Relaxed structures: amorphous Ta45Hf28Sc21La6 oxide

A learned potential made each cell by melting and quenching, and DFT then relaxed it at 0 K.

A cell of the glass, with its volume free (Hf9La2O69Sc7Ta15), relaxed in r2SCAN+rVV10:
102
Lattice="10.9883 0 0 0 10.9883 0 0 0 10.9883" pbc="T T T"
O 6.849 9.068 0.168
Ta 6.023 2.847 0.438
Sc 8.532 7.967 0.438
Ta 1.56 1.577 0.544
O 5.51 1.043 0.572
O 4.549 3.963 0.617
O 8.051 1.858 0.652
O 2.167 8.697 0.696
O 9.159 9.95 0.734
O 7.047 6.499 0.842
O 0.497 10.839 0.802
O 10.546 2.084 1.391
O 2.165 3.087 1.497
Ta 9.174 0.668 1.568
O 9.286 4.442 1.598
O 2.798 5.848 1.644
O 4.692 9.253 1.676
Ta 7.573 5.097 1.925
Ta 3.671 7.664 1.879
Ta 6.513 9.649 2.008
O 2.527 0.47 2.091
Ta 1.267 9.626 2.206
O 6.524 3.553 2.259
O 7.88 8.322 2.366
O 7.402 0.246 2.538
O 10.925 8.503 2.722
Ta 2.183 4.473 2.866
O 0.541 5.088 3.131
O 4.839 6.819 3.126
O 2.59 8.507 3.162
O 9.468 1.094 3.462
La 10.058 3.305 3.605
O 7.96 5.877 3.629
O 4.18 2.065 3.686
Ta 2.48 1.109 3.908
O 6.157 9.258 3.902
O 0.967 10.659 3.861
O 1.466 2.678 4.038
O 3.187 5.05 4.332
O 9.109 9.705 4.253
Hf 7.746 8.058 4.363
O 5.728 4.487 4.748
O 7.592 2.739 4.79
Sc 10.856 8.951 4.752
Hf 8.117 0.353 4.901
Ta 5.632 2.511 4.859
Ta 4.669 6.161 5
O 6.123 0.682 5.236
O 2.99 0.223 5.469
O 9.658 4.59 5.505
O 0.778 6.922 5.479
O 6.443 6.853 5.503
Sc 7.574 4.887 5.589
O 3.708 7.735 5.579
O 9.343 7.632 5.652
O 7.554 9.477 6.109
Ta 10.348 6.062 6.435
O 1.047 9.44 6.393
La 5.205 9.703 6.356
O 4.799 2.768 6.516
O 8.992 0.929 6.61
O 4.226 5.451 6.823
Hf 2.113 7.783 6.8
O 8.467 6.007 7.25
Hf 2.119 0.041 7.381
O 6.829 4.162 7.379
O 1.314 1.867 7.497
Hf 8.246 8.232 7.631
O 0.493 5.048 7.694
O 3.248 9.148 7.711
O 3.968 0.553 7.878
Ta 4.971 4.103 7.955
O 10.443 7.378 7.982
O 6.267 8.336 8.028
Ta 8.545 0.977 8.451
O 9.083 9.829 8.543
Hf 1.384 3.472 8.598
O 6.783 0.462 8.694
O 8.609 2.871 8.847
O 1.952 7.215 8.792
O 3.259 3.965 8.923
Hf 7.737 5.059 9.013
O 5.65 5.51 9.226
O 1.37 10.155 9.198
O 5.535 2.713 9.464
O 7.955 7.153 9.517
Hf 4.916 0.633 9.606
Ta 0.138 6.393 9.558
O 9.734 5.111 9.799
Hf 2.84 8.819 9.761
O 9.772 0.862 9.933
Sc 5.929 7.751 9.889
O 4.62 9.642 9.877
Sc 10.5 9.981 10.02
O 0.593 2.669 10.198
O 1.409 5.196 10.294
O 2.941 1.217 10.385
O 10.546 7.825 10.647
Sc 3.442 5.251 10.658
Sc 9.511 3.141 10.802
O 7.449 4.14 10.848
O 4.07 7.218 10.824

A cell of the glass, with its volume free (Hf9La2O69Sc7Ta15), relaxed in r2SCAN+rVV10:
102
Lattice="11.0513 0 0 0 11.0513 0 0 0 11.0513" pbc="T T T"
O 2.76 1.794 0.093
O 6.901 2.689 0.121
Ta 8.815 3.89 0.052
O 2.11 9.658 0.199
Ta 3.4 11.047 0.235
O 9.576 2.175 0.291
O 7.423 0.006 0.394
Hf 0.15 9.352 0.619
O 7.617 5.255 0.728
O 4.384 4.025 0.849
O 5.034 1.093 0.938
O 6.837 7.645 0.858
O 10.868 7.112 1.009
Ta 3.776 6.008 1.481
Sc 7.51 9.352 1.508
Hf 0.641 5.102 1.637
O 0.996 3.069 1.715
O 9.44 9.064 1.743
Ta 6.826 1.266 1.809
O 9.807 4.229 2.112
O 2.974 0.056 2.163
O 2.976 7.537 2.231
O 0.264 0.31 2.298
Hf 10.395 2.106 2.265
La 3.237 2.586 2.403
O 2.554 4.894 2.458
O 5.262 5.849 2.543
Hf 7.155 6.343 2.47
O 8.303 2.111 2.629
O 0.877 8.969 2.708
O 7.031 10.779 2.907
O 5.713 2.242 3.249
Ta 10.225 7.92 3.189
O 0.605 6.36 3.298
O 6.89 8.216 3.291
O 9.028 6.463 3.351
Ta 1.63 10.753 3.564
O 7.362 4.609 3.729
Ta 2.12 7.569 4.014
Sc 9.41 4.459 4.146
O 10.621 2.743 4.215
O 9.141 9.094 4.297
O 2.476 1.282 4.41
O 3.783 6.64 4.48
O 2.581 9.346 4.517
Ta 6.455 3.217 4.709
Ta 7.033 9.565 4.68
O 0.18 8.107 4.931
O 5.396 10.349 4.885
O 0.365 0.074 5.043
O 4.92 4.088 5.206
O 2.126 3.861 5.366
Sc 0.987 2.199 5.629
Ta 3.357 5.226 5.685
O 8.243 10.821 5.671
O 8.245 3.38 5.767
O 1.817 6.498 5.751
O 10.199 5.325 5.879
O 6.414 1.801 6.043
Hf 10.211 9.832 6.038
O 6.821 8.36 6.142
La 4.304 0.595 6.355
Hf 8.411 1.423 6.793
Hf 0.204 6.975 6.827
O 9.356 8.028 6.875
O 7.637 5.57 7.06
O 10.11 2.735 7.183
O 0.669 8.955 7.224
O 2.334 1.847 7.253
Ta 9.254 4.444 7.361
O 3.888 5.596 7.406
O 3.558 9.69 7.354
O 9.983 0.18 7.496
Ta 7.706 7.36 7.542
O 6.016 10.483 8.075
O 10.173 5.853 8.308
O 1.456 6.388 8.436
O 5.861 7.549 8.498
Ta 4.786 9.115 8.633
O 7.979 1.347 8.713
Sc 1.733 9.394 8.83
Ta 2.365 2.127 9.15
O 4.889 1.805 9.2
O 8.638 3.97 9.224
O 2.636 0.163 9.349
Hf 3.244 5.971 9.273
O 3.229 8.077 9.263
Sc 10.019 1.171 9.425
O 0.605 2.389 9.387
O 3.274 3.841 9.433
O 8.191 7.325 9.366
O 5.888 4.733 9.46
Sc 6.428 0.553 9.711
O 0.228 8.431 9.846
Hf 0.151 6.478 10.047
Sc 6.62 6.508 10.325
Ta 5.191 3.331 10.357
O 4.878 10.039 10.375
O 10.592 10.807 10.529
O 4.526 6.506 10.824
O 10.494 4.776 10.863
O 1.93 5.799 11.021

A cell of the glass, with its volume free (Hf9La2O69Sc7Ta15), relaxed in r2SCAN+rVV10:
102
Lattice="10.8444 0 0 0 10.8444 0 0 0 10.8444" pbc="T T T"
Sc 6.199 1.158 0.086
O 5.017 2.939 0.097
La 0.408 8.193 0.107
O 2.414 2.783 0.18
O 2.041 6.369 0.196
O 1.815 10.215 0.24
O 10.628 2.721 0.283
Hf 1.142 1.228 0.631
Hf 6.664 6.246 0.805
Sc 8.884 3.517 0.867
O 5.865 9.99 0.993
O 4.671 6.422 1.142
O 7.854 1.702 1.159
O 9.001 7.387 1.16
O 10.428 4.951 1.267
O 9.016 10.125 1.315
Hf 3.745 10.276 1.328
Ta 7.43 9.032 1.367
Sc 3.935 2.803 1.765
O 2.738 8.548 1.902
O 2.539 0.992 2.116
O 5.046 1.109 2.121
O 10.699 0.847 2.237
O 2.23 4.061 2.177
O 7.743 4.963 2.221
O 6.75 7.638 2.369
Ta 9.711 6.255 2.465
Ta 8.797 0.847 2.607
O 0.351 7.31 2.692
O 8.979 2.944 2.935
O 5.182 4.068 2.965
O 7.446 10.299 3.205
O 4.256 9.801 3.408
Ta 3.179 8.054 3.634
Ta 7.062 3.783 3.72
O 2.918 6.147 3.659
O 6.879 1.866 3.777
Ta 5.567 0.341 3.944
Ta 1.715 4.272 3.929
O 0.024 5.002 4.093
La 0.979 0.105 4.217
O 9.016 6.717 4.163
O 9.953 9.341 4.226
O 1.064 2.54 4.323
O 6.587 5.775 4.442
O 9.337 0.966 4.595
Hf 4.642 5.361 4.582
O 1.801 8.634 4.685
Sc 9.914 3.006 4.792
Sc 10.75 7.641 4.904
O 4.608 7.652 4.977
O 4.429 1.313 5.088
O 8.291 4.167 5.157
O 3.024 4.254 5.337
Hf 8.306 9.892 5.309
O 5.661 3.65 5.39
O 6.319 10.293 5.42
Ta 7.929 6.187 5.814
O 7.806 8.042 5.971
O 0.817 0.287 6.592
O 4.515 5.81 6.572
O 9.708 6.077 6.589
O 10.574 8.575 6.616
Ta 5.271 2.199 6.657
O 10.603 3.284 6.66
O 7.012 1.77 6.849
Ta 4.504 7.856 6.975
O 1.383 5.559 7.068
O 3.509 9.389 7.206
O 8.626 10.343 7.258
O 7.058 5.601 7.407
O 2.771 2.983 7.488
Ta 3.046 4.934 7.483
Hf 0.901 1.981 7.692
O 5.983 8.277 7.896
Ta 10.598 9.858 7.912
O 4.418 1.045 8.009
Ta 10.417 4.922 7.976
O 5.145 3.606 8.112
O 3.417 6.889 8.32
Sc 8.231 1.294 8.415
O 8.77 4.066 8.367
O 10.241 0.943 8.678
Sc 7.606 9.037 8.84
O 1.31 9.263 8.817
O 0.715 3.619 8.966
Ta 6.872 4.42 8.952
Hf 3.106 10.215 9.032
O 2.012 1.133 9.212
O 9.603 8.919 9.299
Hf 3.712 2.488 9.428
O 7.133 2.566 9.545
O 3.096 4.697 9.469
O 10.756 5.9 9.557
O 7.241 10.806 9.56
O 5.61 5.752 9.788
O 3.793 8.595 10.24
Ta 3.78 6.655 10.332
O 4.163 0.536 10.448
O 7.822 4.925 10.571
O 7.07 7.989 10.575
Hf 1.099 4.45 10.792

A cell of the glass, with its volume free (Hf10La2O67Sc6Ta14), relaxed in r2SCAN+rVV10:
99
Lattice="10.714 0 0 0 10.714 0 0 0 10.714" pbc="T T T"
Sc 9.607 8.023 0.057
O 3.209 4.346 0.161
O 7.707 7.321 0.174
O 5.869 3.578 0.424
O 10.613 6.256 0.431
O 6.415 0.879 0.544
Hf 8.412 1.168 0.501
Sc 7.786 4.479 0.46
O 8.83 9.863 0.595
O 0.837 3.786 0.744
O 2.046 8.244 0.761
O 2.219 0.269 0.895
O 4.412 8.645 1.255
Ta 6.015 7.319 1.49
O 2.026 5.96 1.638
O 7.858 2.803 1.806
O 3.835 2.367 1.899
O 9.27 4.852 1.938
O 9.874 1.035 1.979
Ta 2.453 3.886 2.002
O 6.737 5.644 1.953
O 10.019 8.051 2.053
Hf 5.886 2.032 2.162
Hf 10.25 3.006 2.29
Ta 2.904 7.677 2.326
Ta 10.644 6.169 2.457
O 6.851 8.697 2.569
Hf 8.971 9.696 2.592
Hf 2.82 0.719 2.659
O 1.513 2.301 2.809
O 4.571 6.843 2.776
O 7.557 0.438 2.993
O 4.925 0.358 3.146
O 0.757 4.592 3.193
O 2.673 9.407 3.31
O 3.437 4.613 3.365
O 5.711 3.264 3.711
O 1.332 7.407 3.704
La 7.655 4.588 3.9
O 9.285 6.513 3.905
O 10.488 10.025 3.947
O 9.419 3.089 4.106
Ta 6.239 9.941 4.134
O 8.094 8.906 4.713
Ta 1.259 9.097 4.699
O 1.849 0.584 4.792
Hf 4.255 4.127 5.046
La 9.226 1.109 5.098
O 6.875 0.614 5.347
O 5.05 9.336 5.393
O 4.075 2.139 5.715
O 4.33 5.998 5.703
Ta 8.961 7.317 5.675
O 2.254 3.863 5.936
O 10.547 8.416 6.032
Ta 2.135 1.882 6.141
O 6.095 3.945 6.053
O 7.929 5.637 6.067
O 10.362 5.918 6.149
O 2.289 8.953 6.257
Hf 6.01 1.938 6.567
O 0.371 2.516 6.75
O 8.001 2.505 6.914
O 2.069 6.213 6.996
Ta 0.67 4.728 7.139
O 9.664 0.428 7.208
Sc 3.961 9.71 7.208
O 8.086 7.826 7.342
O 2.58 0.786 7.545
Ta 7.47 4.429 7.531
Ta 3.94 6.155 7.513
O 5.36 0.405 7.554
O 9.511 4.048 7.845
O 5.949 5.819 7.802
Sc 0.932 7.91 7.831
O 4.511 7.93 8.08
O 3.903 4.378 8.186
Sc 8.657 9.705 8.173
Ta 9.662 2.077 8.406
O 6.119 3.023 8.484
O 0.286 6.095 8.687
O 1.355 3.93 8.831
O 2.023 9.213 8.932
Hf 6.779 7.232 9.007
O 10.1 8.686 8.973
O 8.197 0.823 9.143
O 6.867 9.244 9.12
O 0.393 1.29 9.331
O 7.745 5.29 9.271
O 2.74 6.491 9.437
Sc 5.926 0.228 9.456
O 4.145 10.089 9.54
Hf 2.216 0.434 9.64
O 3.807 1.828 9.74
Ta 4.577 3.464 9.749
Hf 3.566 8.259 10.115
O 9.043 2.875 10.209
Ta 1.352 5.297 10.169
O 5.266 6.938 10.4

A cell of the glass, with its volume free (Hf9La2O69Sc7Ta15), relaxed in r2SCAN+rVV10:
102
Lattice="11.0575 0 0 0 11.0575 0 0 0 11.0575" pbc="T T T"
O 9.586 6.344 0.038
O 5.194 9.092 0.006
O 0.334 0.945 0.209
O 10.723 9.571 0.2
O 2.096 5.252 0.254
O 2.697 9.63 0.502
O 0.103 3.476 0.696
Ta 9.617 0.318 0.751
Sc 2.247 0.516 0.833
O 0.959 7.482 0.804
O 7.613 10.956 0.758
Ta 1.957 3.537 1.088
O 6.882 5.767 1.138
O 7.87 8.262 1.23
Hf 5.177 4.883 1.518
Ta 8.576 6.499 1.543
O 4.125 6.79 1.644
Hf 4.191 8.841 1.71
O 9.357 1.873 1.835
Ta 0.37 8.955 1.985
O 4.222 0.327 2.087
Hf 2.156 6.327 2.089
O 5.609 2.935 2.19
O 3.262 4.42 2.296
Ta 7.464 9.756 2.287
O 9.574 10.164 2.25
Ta 10.233 3.463 2.384
O 8.922 4.7 2.363
O 1.223 10.755 2.42
O 1.795 2.095 2.473
O 10.138 7.511 2.561
O 0.806 4.775 2.678
O 2.281 8.322 2.728
O 5.769 9.118 2.818
Ta 5.34 1.412 3.178
O 6.987 0.438 3.363
O 8.157 6.74 3.656
O 5.66 5.326 3.789
Ta 1.864 0.792 3.983
O 0.222 8.995 3.975
O 8.088 9.3 4.091
O 10.667 3.106 4.195
O 2.322 6.282 4.294
O 3.775 1.623 4.371
O 2.93 10.273 4.398
Sc 1.44 4.271 4.62
Hf 9.58 8.047 4.629
O 0.325 0.23 4.94
Ta 7.191 5.708 4.877
Sc 1.902 8.267 4.854
O 5.99 2.019 5.181
Sc 4.179 5.97 5.174
O 3.438 4.095 5.293
O 8.804 1.453 5.372
O 1.627 2.28 5.372
O 8.072 4.191 5.394
O 5.654 10.35 5.418
Hf 7.672 10.872 5.409
O 3.921 8.119 5.836
Hf 10.695 1.929 5.94
O 6.01 6.674 6.014
Ta 4.38 2.697 6.1
O 8.574 6.95 6.142
O 0.146 7.887 6.054
Ta 3.961 10.264 6.091
O 0.372 4.817 6.228
O 9.303 9.716 6.152
O 1.988 9.696 6.548
O 5.846 3.901 6.677
Hf 7.63 2.649 6.77
Ta 0.107 9.704 6.809
O 3.803 0.971 6.953
O 3.949 5.907 7.249
O 7.276 0.617 7.263
O 9.614 3.017 7.332
O 0.003 0.555 7.479
Ta 4.901 7.6 7.582
O 6.648 8.538 7.798
O 4.423 9.576 7.826
Ta 10.643 4.676 7.912
Ta 7.995 7.047 7.982
O 3.961 3.274 8.102
O 8.837 5.386 8.375
O 6.26 6.252 8.596
O 0.192 9.231 8.616
O 7.084 2.972 8.736
O 0.883 3.664 8.739
Hf 5.707 4.293 8.775
O 0.372 6.283 8.772
Sc 3.509 1.563 9.113
La 2.544 5.398 9.078
O 3.725 7.631 9.146
O 8.888 8.161 9.127
La 7.127 10.54 9.326
Sc 0.194 0.062 9.43
O 2.262 0.075 9.549
O 4.877 0.324 9.681
Hf 3.748 9.629 9.817
O 9.262 0.312 9.895
Sc 10.702 7.698 10.11
O 4.849 4.506 10.599
O 2.845 2.359 10.963

A cell of the glass, with its volume free (Hf9La2O69Sc7Ta15), relaxed in r2SCAN+rVV10:
102
Lattice="10.9354 0 0 0 10.9354 0 0 0 10.9354" pbc="T T T"
O 10.684 1.748 0.066
O 3.559 8.237 0.057
O 3.414 5.083 0.184
O 10.66 9.887 0.308
O 6.38 5.709 0.367
O 6.319 2.476 0.526
Ta 10.8 5.793 0.681
O 6.022 9.73 0.92
Ta 0.648 0.342 0.995
O 2.374 10.304 1.077
Ta 7.82 3.596 1.25
O 9.505 4.48 1.329
O 8.084 7.201 1.281
Ta 2.415 4.121 1.514
Hf 6.541 0.654 1.575
O 2.171 2.214 1.674
O 4.843 7.127 1.842
O 10.544 7.256 1.844
Sc 3.934 9.234 1.905
O 8.44 10.4 2.019
O 4.588 0.45 2.169
O 8.277 2.015 2.167
O 1.118 5.246 2.278
Hf 6.585 6.423 2.542
Hf 8.961 8.554 2.594
O 3.826 4.347 2.697
O 6.985 4.477 2.669
O 10.911 0.334 2.795
O 2.564 7.857 2.866
O 6.867 8.464 2.966
Hf 3.247 1.479 3.279
Sc 0.854 7.003 3.529
O 6.718 0.459 3.627
Hf 8.948 0.705 3.665
O 8.399 6.809 3.812
O 10.573 8.683 3.887
O 4.571 9.005 3.961
O 4.832 2.464 4.089
O 2.467 10.877 4.142
O 5.067 6.024 4.434
Ta 6.364 9.548 4.447
O 2.381 3.03 4.476
Ta 3.597 7.362 4.473
O 2.46 5.74 4.61
Ta 3.897 4.131 4.73
O 8.395 9.857 4.652
Hf 0.755 10.144 4.747
O 10.413 0.718 5.214
O 8.212 1.977 5.169
O 10.791 6.183 5.221
O 1.857 8.25 5.177
Sc 6.219 1.832 5.456
Ta 9.068 6.858 5.594
O 6.846 8.092 5.709
O 5.884 10.715 5.908
O 10.577 3.432 6.046
O 5.363 3.81 6.101
Sc 1.075 4.812 6.204
O 3.879 7.591 6.379
O 8.381 5.433 6.482
Ta 9.624 1.934 6.621
O 3.872 1.575 6.738
O 3.103 4.379 6.667
O 0.805 9.774 6.746
Sc 7.92 9.591 6.79
O 9.33 8.171 6.95
La 5.734 6.15 7.125
Ta 2.124 8.386 7.178
O 8.9 0.187 7.419
O 6.407 1.686 7.499
O 1.578 6.524 7.51
Sc 4.915 0.111 7.763
Ta 4.246 3.051 7.792
O 3.359 9.703 7.835
O 0.048 1.535 7.994
O 8.488 2.862 7.97
O 6.428 9.62 8.106
O 0.3 4.4 8.412
Sc 9.08 4.72 8.454
O 5.799 4.055 8.625
O 7.5 6.076 8.665
La 10.453 10.146 8.857
O 2.702 3.375 8.988
O 3.961 6.28 9.004
O 1.415 8.713 9.007
Hf 2.044 5.418 9.212
O 4.827 1.86 9.262
Ta 6.77 2.478 9.266
Hf 0.886 2.488 9.494
O 4.731 10.405 9.788
O 1.68 0.59 9.881
O 8.315 8.757 9.897
Hf 2.817 9.841 9.936
O 5.97 7.789 9.978
Ta 6.565 9.783 10.005
O 7.313 0.604 10.144
O 9.542 6.076 10.126
O 8.071 3.721 10.176
Ta 7.786 6.944 10.304
O 1.185 6.601 10.531
Ta 4.614 6.639 10.85
O 1.034 4.133 10.89
